Relaxed structures from a DFT study of a free-standing 0.48 nm diameter [100] nanowire of TiN (Fm-3m); 8 atoms per repeat

They can include metastable forms, forms that only their symmetry keeps from distorting, and reference structures, such as a clean host or a free molecule. Many lattices were held, and may come from another functional.

A wire (4 N and 4 Ti atoms), relaxed in PBEsol:
8
Lattice="4.2346 0 0 0 14 0 0 -7 12.1244" pbc="T F F"
N 0 3.5 4.557
Ti 2.117 3.5 4.769
N 2.117 1.995 6.062
Ti 0 2.207 6.062
Ti 0 4.793 6.062
N 2.117 5.005 6.062
Ti 2.117 3.5 7.355
N 0 3.5 7.567

A wire (4 N and 4 Ti atoms), relaxed in r2SCAN:
8
Lattice="4.2346 0 0 0 14 0 0 -7 12.1244" pbc="T F F"
N 0 3.5 4.552
Ti 2.117 3.5 4.753
N 2.117 1.99 6.062
Ti 0 2.191 6.062
Ti 0 4.808 6.062
N 2.117 5.009 6.062
Ti 2.117 3.5 7.371
N 0 3.5 7.572
